Relaxed surfaces of MnNiGe (Pnma)

Miller indices refer to the conventional cell with roughly a = 6.1 Å, b = 3.7 Å, c = 7.1 Å. A slab's termination, or an adsorbate's site, needn't be the most stable one. Unless it was free, the lattice is the bulk crystal's, which may come from another functional.

A (010) slab (8 Ge, 8 Mn and 8 Ni atoms, net moment 29.4 μB), relaxed in RPBE:
24
Lattice="6.1181 0 0 0 7.1698 0 0 0 19.8208" pbc="T T F"
Ge 4.479 0.879 6.803
Ge 1.42 2.706 6.803
Ni 2.123 0.458 7.242
Ni 5.182 3.127 7.242
Mn 2.846 4.837 7.287
Mn 5.905 5.917 7.287
Mn 0.151 1.347 8.837
Mn 3.21 2.238 8.837
Ni 0.923 4.011 8.87
Ni 3.983 6.744 8.87
Ge 4.642 4.452 9.074
Ge 1.583 6.302 9.074
Ge 4.536 0.867 10.747
Ge 1.477 2.717 10.747
Ni 2.136 0.426 10.951
Ni 5.195 3.159 10.951
Mn 2.908 4.932 10.984
Mn 5.967 5.823 10.984
Mn 0.213 1.252 12.533
Mn 3.272 2.333 12.533
Ni 0.936 4.043 12.578
Ni 3.995 6.712 12.578
Ge 4.698 4.464 13.017
Ge 1.639 6.291 13.017

A (010) slab with H added as an adsorbate (8 Ge, 1 H, 8 Mn and 8 Ni atoms, net moment 29.1 μB), relaxed in RPBE with the first 12 atoms held:
25
Lattice="6.1181 0 0 0 7.1698 0 0 0 19.8208" pbc="T T F"
Ge 4.479 0.879 5.553
Ge 1.42 2.706 5.553
Ni 2.123 0.458 5.992
Ni 5.182 3.127 5.992
Mn 2.846 4.837 6.037
Mn 5.905 5.917 6.037
Mn 0.151 1.347 7.587
Mn 3.21 2.238 7.587
Ni 0.923 4.011 7.62
Ni 3.983 6.744 7.62
Ge 4.642 4.452 7.824
Ge 1.583 6.302 7.824
Ge 4.517 0.902 9.446
Ge 1.496 2.749 9.554
Ni 2.117 0.467 9.691
Ni 5.2 3.195 9.714
Mn 5.953 5.87 9.674
Mn 2.943 5.019 9.794
Mn 0.098 1.289 11.337
Ni 0.925 4.139 11.319
Mn 3.358 2.354 11.354
Ni 3.997 6.891 11.414
Ge 4.711 4.593 11.745
Ge 1.622 6.377 11.745
H 4.535 1.026 12.32
